Relaxed structures from a DFT study of an O vacancy in a stack of monoclinic ZrO2(010) between TiN(001) electrodes with 5.5 more O per nm²

They can include metastable forms and reference structures, such as a clean host or a free molecule. Learned potentials proposed many of the starting structures, and made any amorphous part.

A periodic cell (N60O123Ti60Zr56), relaxed in r2SCAN:
299
Lattice="10.6607 0 0 3.6445 10.1684 0 0.5174 -0.2549 30.6042" pbc="T T T"
Ti 5.001 3.578 0.028
Ti 3.384 6.162 0.008
Ti 5.851 7.724 0.015
Ti 12.17 8.557 -0.001
Ti 8.29 9.315 0.047
N 4.836 1.332 0.145
N 11.284 2.239 0.105
N 11.962 6.412 0.14
Ti 9.867 6.667 0.092
N 6.117 9.859 0.118
N 8.942 0.437 0.201
N 7.22 3.038 0.154
N 3.063 3.896 0.197
N 5.418 5.637 0.19
N 7.842 7.248 0.231
N 3.69 8.156 0.191
N 10.229 8.953 0.222
N 9.574 4.704 0.253
N 0.371 0.091 2.224
Ti 8.985 0.507 2.211
N 6.891 0.929 2.195
Ti 4.805 1.359 2.19
N 2.745 1.77 2.197
Ti 11.336 2.153 2.154
N 9.273 2.596 2.185
Ti 7.216 3.023 2.222
N 5.127 3.478 2.168
Ti 3.047 3.836 2.233
N 11.665 4.296 2.164
N 7.505 5.148 2.216
N 3.376 6.036 2.18
N 9.908 6.827 2.214
N 5.769 7.73 2.191
Ti 3.7 8.203 2.223
N 12.288 8.546 2.19
N 8.156 9.398 2.166
Ti 6.065 9.893 2.19
Ti 9.585 4.676 2.261
Ti 5.432 5.596 2.257
Ti 11.98 6.424 2.252
Ti 7.838 7.256 2.274
Ti 10.233 8.991 2.266
N 8.959 0.505 4.348
N 4.817 1.346 4.318
Ti 2.746 1.761 4.332
N 11.349 2.188 4.32
Ti 9.286 2.602 4.341
N 7.21 3.038 4.324
Ti 5.127 3.458 4.317
N 3.065 3.885 4.332
Ti 11.674 4.284 4.295
N 9.594 4.715 4.35
Ti 7.512 5.145 4.344
N 5.447 5.595 4.338
Ti 3.38 6.014 4.301
N 11.975 6.42 4.336
Ti 9.904 6.835 4.341
Ti 5.76 7.728 4.318
N 3.694 8.139 4.346
Ti 12.289 8.56 4.349
N 10.217 8.968 4.344
Ti 8.148 9.409 4.28
N 6.077 9.831 4.323
Ti 0.359 0.097 4.381
Ti 6.896 0.926 4.351
N 7.832 7.277 4.355
Ti 4.806 1.309 6.437
N 2.76 1.763 6.449
Ti 7.239 3.03 6.421
N 5.147 3.466 6.447
Ti 3.054 3.887 6.444
Ti 9.605 4.68 6.439
Ti 5.433 5.625 6.424
Ti 12 6.395 6.421
Ti 7.811 7.31 6.433
Ti 3.702 8.111 6.449
Ti 10.186 8.986 6.429
N 0.346 0.084 6.515
Ti 8.955 0.544 6.458
N 6.89 0.926 6.484
Ti 11.354 2.209 6.48
N 9.289 2.606 6.494
N 11.672 4.303 6.498
N 7.523 5.16 6.464
N 3.38 6.013 6.487
N 9.899 6.834 6.487
N 5.753 7.718 6.489
N 12.282 8.559 6.495
N 8.141 9.395 6.456
Ti 6.084 9.825 6.471
N 4.865 1.41 8.409
N 3.132 3.843 8.438
N 5.475 5.57 8.422
N 11.964 6.477 8.415
N 5.984 9.827 8.435
N 11.401 2.17 8.472
N 7.226 3.036 8.51
N 9.572 4.693 8.465
N 7.854 7.287 8.508
N 10.19 8.953 8.463
N 8.93 0.554 8.606
Ti 5.157 3.477 8.566
Ti 9.924 6.751 8.627
N 3.673 8.113 8.582
Ti 0.32 0.153 8.701
Ti 6.902 0.973 8.655
Ti 7.465 5.167 8.711
Ti 12.252 8.498 8.662
Ti 5.727 7.767 8.791
Ti 11.748 4.266 8.938
Ti 3.35 6.006 8.901
Ti 2.893 1.641 9.01
Ti 9.327 2.701 9.023
Ti 8.278 9.228 9.015
O 3.714 0.393 10.275
O 2.082 5.166 10.327
O 5.094 3.387 10.532
O 10.665 3.559 10.47
O 7.463 5.072 10.546
O 10.143 6.251 10.51
O 6.095 8.128 10.548
O 10.732 0.557 10.636
O 6.797 0.822 10.602
O 4.329 6.095 10.585
O 12.005 8.588 10.572
O 2.477 2.5 10.694
O 8.94 8.614 10.75
O 8.549 2.528 10.955
Zr 8.78 0.286 11.464
Zr 3.517 4.395 11.52
Zr 9.132 4.647 11.535
Zr 6.414 2.497 11.831
Zr 11.522 2.15 11.93
Zr 10.577 7.61 11.945
Zr 7.838 9.764 11.963
Zr 5.232 7.192 12.116
O 4.876 1.278 12.809
O 9.084 6.271 12.839
O 3.642 6.055 12.927
O 10.039 1.087 12.992
O 2.143 0.954 13.137
O 2.264 3.574 13.079
O 10.333 3.626 13.104
O 4.979 3.682 13.129
O 7.658 3.704 13.111
O 4.156 8.576 13.139
O 12.046 8.873 13.051
O 7.459 1.114 13.166
O 6.735 8.585 13.189
O 11.624 6.322 13.311
O 9.392 8.81 13.253
O 6.379 6.155 13.412
Zr 3.588 2.278 14.113
Zr 13.301 7.388 14.058
Zr 8.923 2.329 14.159
Zr 8.036 7.279 14.217
Zr 6.222 4.505 14.602
Zr 11.574 4.628 14.553
Zr 5.347 9.609 14.557
Zr 10.749 9.703 14.608
O 3.448 0.563 15.29
O 8.732 0.646 15.398
O 7.878 5.648 15.43
O 2.527 5.706 15.369
O 2.124 3.19 15.706
O 4.774 3.162 15.681
O 7.455 3.153 15.748
O 10.145 3.221 15.684
O 3.899 8.285 15.659
O 9.256 8.269 15.728
O 11.907 8.315 15.702
O 6.569 8.281 15.758
O 0.801 0.603 16.026
O 6.072 0.622 16.03
O 5.218 5.642 16.032
O 10.567 5.694 16.021
Zr 3.518 4.579 16.738
Zr 8.039 9.68 16.733
Zr 13.369 9.68 16.742
Zr 8.896 4.567 16.794
Zr 6.169 2.305 17.235
Zr 11.507 2.309 17.194
Zr 5.303 7.327 17.16
Zr 10.662 7.393 17.188
O 9.793 1.238 17.916
O 3.587 6.288 17.936
O 4.42 1.192 17.992
O 8.98 6.285 17.955
O 2.291 3.661 18.283
O 4.949 3.686 18.339
O 7.616 3.689 18.293
O 4.124 8.738 18.297
O 6.789 8.776 18.279
O 12.12 8.787 18.262
O 10.297 3.701 18.355
O 9.452 8.774 18.352
O 7.137 1.216 18.684
O 6.284 6.315 18.667
O 11.628 6.333 18.686
O 1.698 1.234 18.794
Zr 3.5 2.316 19.422
Zr 8.861 2.295 19.391
Zr 8.042 7.354 19.395
Zr 13.334 7.422 19.371
Zr 5.508 9.567 19.661
Zr 6.221 4.592 19.816
Zr 11.565 4.618 19.816
Zr 10.713 9.663 19.82
O 7.967 5.644 20.525
O 2.638 5.72 20.538
O 8.865 0.578 20.55
O 3.25 0.634 20.695
O 4.782 3.222 20.877
O 10.15 3.16 20.904
O 6.639 8.251 20.92
O 9.278 8.28 20.889
O 3.994 8.666 20.89
O 7.456 3.205 20.962
O 2.127 3.257 20.98
O 11.934 8.267 20.953
O 6.078 0.602 21.225
O 10.613 5.638 21.303
O 5.285 5.725 21.269
Zr 3.597 4.639 22.012
Zr 8.873 4.579 22.02
Zr 8.04 9.669 22.02
Zr 13.243 9.643 22.123
Zr 6.196 2.311 22.451
Zr 11.535 2.557 22.536
Zr 5.356 7.419 22.478
Zr 10.631 7.358 22.455
O 9.925 1.253 23.071
O 8.906 6.31 23.14
O 3.611 6.365 23.134
O 4.55 1.195 23.196
O 4.984 3.711 23.532
O 7.659 3.683 23.542
O 2.31 3.78 23.531
O 4.06 8.818 23.519
O 6.75 8.778 23.467
O 9.411 8.765 23.542
O 12.044 8.762 23.487
O 10.307 3.772 23.584
O 1.859 1.224 23.661
O 7.248 1.202 23.788
O 6.252 6.306 23.915
O 11.619 6.302 23.895
Zr 3.533 2.316 24.606
Zr 8.889 2.329 24.687
Zr 7.952 7.38 24.651
Zr 13.293 7.361 24.657
Zr 10.632 9.722 25.015
Zr 5.291 9.76 25.027
Zr 6.274 4.567 25.129
Zr 11.608 4.671 25.183
O 3.31 0.629 25.721
O 8.644 0.689 25.843
O 7.921 5.712 25.824
O 2.621 5.717 25.903
O 4.852 3.133 26.063
O 2.21 3.177 26.142
O 10.219 3.292 26.07
O 3.833 8.33 26.052
O 9.169 8.306 26.107
O 6.468 8.353 26.149
O 11.855 8.396 26.087
O 5.858 0.567 26.33
O 11.237 0.718 26.275
O 7.537 3.208 26.266
O 10.564 5.875 26.432
O 5.201 5.614 26.456
Zr 9.095 4.689 27.332
Zr 7.853 9.659 27.269
Zr 13.304 9.689 27.289
Zr 3.665 4.387 27.368
Zr 5.11 7.346 27.549
Zr 6.214 2.116 27.6
Zr 11.583 2.262 27.677
Zr 10.57 7.688 27.657
O 4.432 1.171 28.363
O 4.203 8.941 28.454
O 2.109 0.786 28.644
O 10.037 3.323 28.592
O 2.073 3.792 28.631
O 12.269 8.393 28.634
O 7.459 0.943 28.67
O 10.218 0.99 28.692
O 5.259 3.542 28.677
O 3.913 6.003 28.669
O 9.136 8.832 28.668
O 7.747 4.814 28.765
O 10.108 6.173 28.817
O 6.593 7.669 28.765
Ti 0.765 -0.112 29.996
Ti 3.331 1.256 30.076
Ti 9.809 2.404 30.294
Ti 7.41 0.769 30.49
Ti 7.955 4.891 30.544
Ti 12.302 4.03 30.586

A periodic cell (N60O123Ti60Zr56, net moment 1 μB), relaxed in r2SCAN:
299
Lattice="10.6607 0 0 3.6445 10.1684 0 0.5174 -0.2549 30.6042" pbc="T T T"
Ti 4.999 3.59 0.001
Ti 5.841 7.711 0.014
Ti 8.291 9.291 0.018
N 4.837 1.322 0.148
N 11.265 2.247 0.113
N 11.96 6.406 0.141
Ti 9.87 6.661 0.075
N 6.117 9.853 0.114
N 8.939 0.429 0.2
N 7.217 3.037 0.159
N 3.058 3.894 0.198
N 5.413 5.63 0.193
N 7.843 7.242 0.233
N 3.684 8.148 0.194
N 10.228 8.949 0.225
N 9.57 4.699 0.252
Ti 11.329 2.153 2.147
N 0.367 0.087 2.226
Ti 8.98 0.503 2.207
N 6.886 0.925 2.199
Ti 4.8 1.353 2.186
N 2.739 1.767 2.2
N 9.267 2.593 2.196
Ti 7.211 3.022 2.221
N 5.122 3.472 2.17
Ti 3.042 3.834 2.231
N 11.66 4.293 2.168
N 7.502 5.145 2.223
N 3.371 6.029 2.184
N 9.905 6.824 2.216
N 5.765 7.725 2.196
Ti 3.693 8.197 2.221
N 12.283 8.542 2.194
N 8.152 9.393 2.165
Ti 6.06 9.889 2.184
Ti 9.583 4.673 2.26
Ti 5.426 5.589 2.26
Ti 11.976 6.419 2.252
Ti 7.837 7.253 2.275
Ti 10.23 8.986 2.266
N 8.954 0.502 4.35
Ti 6.89 0.923 4.35
N 4.811 1.343 4.319
Ti 2.741 1.757 4.333
N 11.343 2.186 4.322
Ti 9.281 2.598 4.343
N 7.205 3.035 4.327
Ti 5.121 3.455 4.324
N 3.06 3.882 4.332
Ti 11.67 4.279 4.301
Ti 7.509 5.143 4.347
N 5.443 5.592 4.34
Ti 3.374 6.012 4.306
N 11.97 6.417 4.336
Ti 9.9 6.832 4.344
Ti 5.755 7.725 4.32
N 3.689 8.137 4.348
N 10.212 8.965 4.346
Ti 8.143 9.406 4.284
N 6.072 9.828 4.324
Ti 0.355 0.095 4.379
N 9.59 4.712 4.351
N 7.828 7.274 4.357
Ti 12.283 8.558 4.354
Ti 4.801 1.307 6.443
N 2.754 1.761 6.448
Ti 7.233 3.027 6.425
N 5.143 3.465 6.45
Ti 3.05 3.886 6.447
Ti 9.601 4.678 6.443
Ti 5.429 5.622 6.427
Ti 11.994 6.394 6.425
Ti 7.809 7.309 6.437
Ti 10.18 8.985 6.435
N 0.34 0.082 6.514
Ti 8.949 0.541 6.463
N 6.884 0.923 6.486
Ti 11.348 2.206 6.487
N 9.283 2.604 6.49
N 11.667 4.3 6.498
N 7.519 5.158 6.465
N 3.375 6.012 6.488
N 9.895 6.832 6.489
N 5.748 7.716 6.49
Ti 3.696 8.11 6.452
N 12.277 8.557 6.497
N 8.135 9.394 6.453
Ti 6.079 9.823 6.48
N 4.858 1.413 8.413
N 3.126 3.847 8.438
N 5.471 5.571 8.426
N 11.96 6.473 8.419
N 5.97 9.83 8.439
N 11.394 2.169 8.475
N 7.221 3.033 8.513
N 9.569 4.689 8.468
N 7.851 7.282 8.513
N 10.182 8.949 8.47
N 8.922 0.555 8.604
Ti 5.154 3.478 8.576
Ti 9.926 6.741 8.642
N 3.666 8.113 8.583
Ti 0.313 0.153 8.722
Ti 6.893 0.972 8.674
Ti 7.461 5.167 8.721
Ti 12.245 8.499 8.675
Ti 5.715 7.758 8.799
Ti 3.344 6.003 8.911
Ti 2.891 1.635 9.022
Ti 9.318 2.7 9.044
Ti 11.749 4.257 8.954
Ti 8.275 9.21 9.045
O 3.708 0.391 10.283
O 2.082 5.166 10.332
O 5.09 3.392 10.532
O 10.659 3.562 10.475
O 7.463 5.071 10.548
O 10.139 6.257 10.513
O 6.089 8.126 10.541
O 10.727 0.554 10.636
O 6.789 0.826 10.603
O 4.323 6.106 10.585
O 12.002 8.592 10.572
O 2.469 2.506 10.683
O 8.925 8.618 10.759
O 8.545 2.529 10.952
Zr 8.776 0.289 11.485
Zr 3.523 4.405 11.538
Zr 9.131 4.652 11.554
Zr 11.528 2.156 11.948
Zr 6.411 2.509 11.852
Zr 10.58 7.611 11.966
Zr 7.837 9.787 11.988
Zr 5.23 7.204 12.127
O 4.884 1.294 12.821
O 9.086 6.281 12.843
O 3.644 6.065 12.93
O 10.042 1.096 12.993
O 12.044 8.882 13.048
O 2.156 0.954 13.122
O 2.263 3.576 13.073
O 10.335 3.633 13.103
O 4.982 3.696 13.127
O 7.662 3.713 13.108
O 4.152 8.585 13.143
O 7.463 1.122 13.159
O 6.733 8.591 13.185
O 11.627 6.332 13.307
O 9.391 8.821 13.252
O 6.381 6.164 13.408
Zr 3.586 2.293 14.135
Zr 13.299 7.402 14.071
Zr 8.921 2.341 14.174
Zr 8.034 7.295 14.23
Zr 6.219 4.529 14.62
Zr 11.571 4.638 14.568
Zr 5.344 9.62 14.57
Zr 10.741 9.713 14.626
O 3.443 0.572 15.288
O 8.724 0.655 15.399
O 2.525 5.718 15.367
O 7.882 5.658 15.424
O 2.13 3.2 15.692
O 4.778 3.184 15.677
O 7.458 3.166 15.742
O 10.146 3.239 15.675
O 3.898 8.298 15.665
O 9.251 8.284 15.728
O 11.903 8.322 15.698
O 6.566 8.292 15.76
O 0.787 0.621 15.999
O 6.068 0.634 16.022
O 5.229 5.669 16.041
O 10.565 5.71 16.017
Zr 3.529 4.601 16.746
Zr 8.899 4.581 16.803
Zr 8.025 9.685 16.758
Zr 13.368 9.686 16.751
Zr 6.173 2.312 17.237
Zr 11.518 2.316 17.197
Zr 5.307 7.367 17.196
Zr 10.658 7.403 17.204
O 9.801 1.247 17.91
O 3.594 6.308 17.934
O 4.437 1.215 17.961
O 8.966 6.305 17.951
O 2.291 3.685 18.263
O 4.954 3.7 18.336
O 7.622 3.697 18.29
O 10.299 3.707 18.338
O 4.111 8.777 18.309
O 6.765 8.802 18.297
O 9.44 8.79 18.348
O 12.109 8.79 18.255
O 1.737 1.238 18.735
O 7.134 1.225 18.682
O 6.277 6.321 18.675
O 11.616 6.328 18.68
Zr 3.504 2.321 19.402
Zr 8.867 2.304 19.385
Zr 8.015 7.381 19.395
Zr 13.33 7.417 19.378
Zr 6.227 4.596 19.825
Zr 11.562 4.613 19.82
Zr 5.43 9.621 19.756
Zr 10.711 9.671 19.824
O 8.857 0.578 20.527
O 2.635 5.698 20.532
O 7.96 5.663 20.532
O 3.344 0.622 20.625
O 2.122 3.228 20.948
O 4.787 3.212 20.876
O 10.13 3.188 20.88
O 6.615 8.274 20.938
O 9.27 8.285 20.884
O 11.933 8.276 20.94
O 3.965 8.473 20.865
O 7.46 3.208 20.963
O 6.113 0.595 21.256
O 5.291 5.697 21.283
O 10.614 5.659 21.294
Zr 3.581 4.611 22.003
Zr 8.89 4.585 22.015
Zr 8.042 9.672 22.012
Zr 13.322 9.664 22.054
Zr 6.196 2.319 22.445
Zr 10.653 7.381 22.44
Zr 11.52 2.426 22.475
Zr 5.356 7.397 22.47
O 9.858 1.243 23.127
O 3.617 6.332 23.14
O 8.928 6.313 23.147
O 4.527 1.204 23.173
O 2.308 3.735 23.501
O 4.983 3.705 23.543
O 7.659 3.697 23.542
O 4.088 8.791 23.517
O 6.769 8.765 23.481
O 9.43 8.773 23.536
O 12.083 8.782 23.477
O 10.313 3.734 23.551
O 1.85 1.203 23.715
O 7.204 1.234 23.835
O 6.264 6.297 23.923
O 11.629 6.306 23.881
Zr 3.527 2.309 24.588
Zr 7.972 7.369 24.631
Zr 13.303 7.365 24.62
Zr 8.895 2.327 24.657
Zr 5.309 9.736 25.023
Zr 10.663 9.717 24.995
Zr 6.276 4.561 25.118
Zr 11.607 4.643 25.125
O 3.323 0.622 25.726
O 7.921 5.714 25.833
O 8.648 0.693 25.859
O 2.621 5.695 25.882
O 3.845 8.312 26.047
O 4.841 3.13 26.071
O 2.198 3.171 26.135
O 10.218 3.285 26.059
O 9.196 8.298 26.094
O 11.878 8.387 26.088
O 6.489 8.345 26.174
O 5.873 0.557 26.331
O 11.246 0.693 26.288
O 7.532 3.223 26.287
O 10.57 5.854 26.417
O 5.199 5.607 26.461
Zr 7.889 9.662 27.23
Zr 3.636 4.401 27.323
Zr 9.09 4.679 27.299
Zr 13.316 9.678 27.262
Zr 5.119 7.338 27.536
Zr 6.215 2.121 27.58
Zr 10.583 7.665 27.626
Zr 11.574 2.257 27.654
O 4.434 1.154 28.368
O 4.21 8.932 28.457
O 10.036 3.316 28.585
O 2.067 3.789 28.63
O 12.267 8.39 28.637
O 2.096 0.8 28.656
O 7.447 0.955 28.681
O 10.214 0.982 28.691
O 5.265 3.531 28.69
O 3.902 5.998 28.667
O 9.141 8.806 28.666
O 7.762 4.818 28.768
O 10.128 6.166 28.817
O 6.583 7.622 28.789
Ti 0.763 -0.112 29.979
Ti 3.346 1.244 30.062
Ti 9.803 2.4 30.272
Ti 7.399 0.767 30.487
Ti 7.959 4.888 30.536
Ti 12.299 4.02 30.557
Ti 3.892 5.902 30.59
Ti 12.683 8.303 30.578

A periodic cell (N60O123Ti60Zr56), relaxed in HSE06:
299
Lattice="10.6607 0 0 3.6445 10.1684 0 0.5174 -0.2549 30.6042" pbc="T T T"
Ti 11.8 4.298 0.005
Ti 3.364 6.182 0.04
Ti 12.145 8.567 0.038
N 11.221 2.276 0.137
Ti 4.976 3.636 0.06
Ti 9.855 6.656 0.118
Ti 5.82 7.702 0.059
Ti 8.298 9.261 0.065
N 6.122 9.865 0.125
N 8.93 0.443 0.212
N 4.831 1.324 0.166
N 7.202 3.051 0.187
N 3.049 3.93 0.221
N 5.397 5.643 0.211
N 11.947 6.418 0.162
N 3.666 8.173 0.213
N 10.216 8.958 0.235
N 9.553 4.709 0.271
N 7.839 7.252 0.257
N 0.359 0.098 2.231
Ti 8.964 0.528 2.224
N 6.872 0.941 2.2
Ti 4.796 1.353 2.198
N 2.729 1.775 2.201
Ti 11.302 2.148 2.163
N 9.25 2.608 2.196
N 5.103 3.489 2.17
N 11.652 4.305 2.162
N 7.485 5.159 2.229
N 3.36 6.055 2.185
N 9.896 6.83 2.222
N 5.751 7.739 2.201
Ti 3.686 8.248 2.241
N 12.274 8.556 2.191
N 8.14 9.4 2.163
Ti 6.063 9.923 2.214
Ti 7.203 3.018 2.252
Ti 3.013 3.807 2.263
Ti 9.579 4.67 2.3
Ti 5.403 5.604 2.3
Ti 11.966 6.435 2.285
Ti 7.838 7.272 2.31
Ti 10.213 9.016 2.295
N 8.939 0.515 4.344
N 4.798 1.355 4.327
Ti 2.733 1.759 4.336
N 11.336 2.195 4.317
Ti 9.264 2.607 4.349
N 7.19 3.051 4.326
Ti 5.107 3.476 4.311
N 3.051 3.893 4.334
Ti 11.669 4.284 4.293
Ti 7.487 5.159 4.34
Ti 3.372 6.031 4.296
N 11.959 6.422 4.34
Ti 9.891 6.847 4.34
Ti 5.746 7.73 4.318
N 3.678 8.148 4.347
Ti 12.27 8.57 4.344
Ti 8.143 9.409 4.277
N 6.059 9.838 4.333
Ti 0.327 0.104 4.386
Ti 6.888 0.933 4.361
N 9.578 4.723 4.35
N 5.434 5.607 4.352
N 7.819 7.282 4.371
N 10.205 8.973 4.357
Ti 8.925 0.566 6.432
Ti 4.789 1.306 6.443
N 2.744 1.769 6.427
Ti 7.224 3.043 6.391
N 5.134 3.485 6.441
Ti 3.028 3.888 6.415
Ti 9.609 4.684 6.394
Ti 5.408 5.648 6.401
Ti 11.997 6.39 6.389
Ti 7.804 7.326 6.42
Ti 3.69 8.113 6.428
Ti 10.155 8.984 6.418
N 0.318 0.1 6.503
N 6.867 0.942 6.495
Ti 11.333 2.227 6.453
N 9.267 2.612 6.494
N 11.662 4.305 6.495
N 7.511 5.161 6.461
N 3.369 6.025 6.48
N 9.897 6.829 6.481
N 5.733 7.735 6.503
N 12.271 8.565 6.498
N 8.124 9.406 6.46
Ti 6.082 9.833 6.473
N 4.838 1.478 8.391
N 11.374 2.179 8.443
N 3.122 3.846 8.411
N 9.578 4.697 8.447
N 5.454 5.594 8.415
N 11.961 6.463 8.408
N 5.907 9.879 8.427
N 7.203 3.05 8.494
Ti 5.12 3.518 8.542
N 7.876 7.271 8.504
N 10.188 8.93 8.454
N 8.899 0.576 8.581
Ti 6.913 1.044 8.638
Ti 9.959 6.658 8.613
N 3.653 8.112 8.562
Ti 12.255 8.475 8.645
Ti 0.287 0.205 8.66
Ti 7.459 5.151 8.689
Ti 5.655 7.751 8.764
Ti 11.756 4.232 8.915
Ti 3.336 5.989 8.888
Ti 2.932 1.563 9.023
Ti 9.311 2.717 8.988
Ti 8.359 9.095 9.033
O 3.781 0.291 10.225
O 2.09 5.098 10.31
O 5.088 3.411 10.528
O 10.655 3.542 10.453
O 7.496 5.071 10.512
O 10.171 6.228 10.513
O 6.051 8.088 10.502
O 11.998 8.606 10.55
O 10.697 0.573 10.605
O 6.779 0.843 10.579
O 4.288 6.103 10.593
O 2.477 2.407 10.671
O 8.978 8.558 10.769
O 8.525 2.539 10.938
Zr 8.763 0.306 11.433
Zr 3.526 4.411 11.527
Zr 9.142 4.638 11.523
Zr 6.41 2.506 11.817
Zr 11.518 2.138 11.906
Zr 10.599 7.589 11.944
Zr 7.894 9.755 11.955
Zr 5.234 7.195 12.107
O 4.859 1.286 12.782
O 9.1 6.27 12.83
O 10.015 1.103 12.947
O 3.662 6.058 12.932
O 12.054 8.856 13.044
O 2.275 3.568 13.064
O 10.34 3.622 13.1
O 4.987 3.674 13.132
O 7.657 3.694 13.104
O 2.112 0.974 13.176
O 7.456 1.111 13.153
O 4.182 8.559 13.162
O 6.76 8.596 13.16
O 9.414 8.803 13.249
O 11.647 6.313 13.319
O 6.389 6.163 13.407
Zr 3.586 2.275 14.109
Zr 8.925 2.325 14.142
Zr 13.314 7.379 14.065
Zr 8.046 7.272 14.201
Zr 11.585 4.621 14.549
Zr 6.231 4.508 14.594
Zr 5.37 9.606 14.563
Zr 10.774 9.697 14.598
O 3.468 0.556 15.283
O 8.75 0.638 15.38
O 7.891 5.644 15.416
O 2.535 5.696 15.367
O 2.127 3.193 15.704
O 4.778 3.166 15.676
O 7.455 3.162 15.743
O 10.145 3.219 15.677
O 3.908 8.288 15.669
O 9.267 8.266 15.722
O 11.917 8.321 15.703
O 6.58 8.282 15.753
O 0.809 0.595 16.027
O 6.09 0.612 16.027
O 5.226 5.636 16.031
O 10.576 5.684 16.02
Zr 3.531 4.575 16.734
Zr 8.062 9.678 16.725
Zr 13.384 9.681 16.737
Zr 8.908 4.568 16.784
Zr 6.181 2.297 17.228
Zr 11.513 2.301 17.192
Zr 5.315 7.317 17.156
Zr 10.67 7.384 17.183
O 9.813 1.231 17.919
O 3.61 6.278 17.936
O 4.444 1.187 17.984
O 8.999 6.279 17.953
O 2.307 3.646 18.279
O 4.97 3.669 18.339
O 7.635 3.676 18.288
O 4.145 8.716 18.3
O 6.813 8.763 18.274
O 12.14 8.773 18.258
O 10.314 3.685 18.353
O 9.475 8.757 18.351
O 7.156 1.211 18.68
O 6.305 6.31 18.664
O 11.65 6.324 18.677
O 1.73 1.22 18.776
Zr 3.513 2.306 19.413
Zr 8.868 2.288 19.387
Zr 8.056 7.345 19.392
Zr 13.341 7.409 19.359
Zr 5.533 9.559 19.65
Zr 6.233 4.593 19.816
Zr 11.577 4.614 19.816
Zr 10.728 9.665 19.82
O 7.97 5.642 20.527
O 2.639 5.717 20.539
O 8.864 0.578 20.553
O 3.272 0.622 20.676
O 4.783 3.233 20.874
O 10.151 3.169 20.905
O 6.652 8.254 20.92
O 9.288 8.285 20.884
O 4.012 8.69 20.889
O 7.458 3.212 20.962
O 2.127 3.257 20.979
O 11.945 8.274 20.952
O 6.089 0.598 21.228
O 10.616 5.636 21.297
O 5.29 5.725 21.269
Zr 3.609 4.642 22.008
Zr 8.882 4.577 22.015
Zr 8.06 9.671 22.019
Zr 13.261 9.644 22.118
Zr 6.201 2.306 22.454
Zr 11.541 2.56 22.546
Zr 5.372 7.416 22.482
Zr 10.646 7.352 22.45
O 9.94 1.252 23.061
O 8.928 6.305 23.139
O 3.633 6.364 23.134
O 4.553 1.203 23.185
O 4.995 3.701 23.539
O 7.668 3.678 23.54
O 2.32 3.777 23.527
O 4.086 8.813 23.521
O 6.777 8.761 23.471
O 9.438 8.759 23.531
O 12.072 8.752 23.483
O 10.315 3.763 23.589
O 1.862 1.236 23.679
O 7.256 1.203 23.792
O 6.271 6.307 23.921
O 11.631 6.306 23.902
Zr 3.533 2.323 24.605
Zr 7.975 7.359 24.643
Zr 8.884 2.333 24.692
Zr 13.31 7.352 24.658
Zr 10.672 9.712 25.006
Zr 5.317 9.759 25.036
Zr 6.275 4.573 25.141
Zr 11.606 4.676 25.192
O 3.33 0.633 25.706
O 8.671 0.681 25.829
O 7.929 5.707 25.829
O 2.621 5.715 25.898
O 3.859 8.321 26.049
O 4.833 3.147 26.074
O 2.198 3.187 26.149
O 10.203 3.303 26.076
O 9.22 8.299 26.082
O 11.885 8.396 26.092
O 6.505 8.365 26.183
O 5.894 0.566 26.321
O 11.269 0.704 26.29
O 7.518 3.205 26.266
O 5.207 5.613 26.474
O 10.575 5.863 26.46
Zr 7.936 9.655 27.206
Zr 13.338 9.673 27.274
Zr 3.652 4.401 27.388
Zr 9.103 4.69 27.358
Zr 6.178 2.13 27.605
Zr 5.12 7.337 27.572
Zr 11.584 2.264 27.692
Zr 10.597 7.681 27.675
O 4.436 1.116 28.365
O 4.221 8.949 28.459
O 10.049 3.326 28.607
O 2.07 3.795 28.645
O 12.269 8.422 28.642
O 2.075 0.846 28.707
O 7.41 1.008 28.71
O 10.206 0.978 28.68
O 5.224 3.527 28.695
O 3.91 6.007 28.683
O 9.128 8.789 28.655
O 7.777 4.805 28.802
O 10.133 6.184 28.843
O 6.549 7.591 28.832
Ti 0.705 -0.08 29.976
Ti 3.363 1.189 30.088
Ti 9.804 2.48 30.329
Ti 7.387 0.817 30.507
Ti 7.934 4.907 30.584
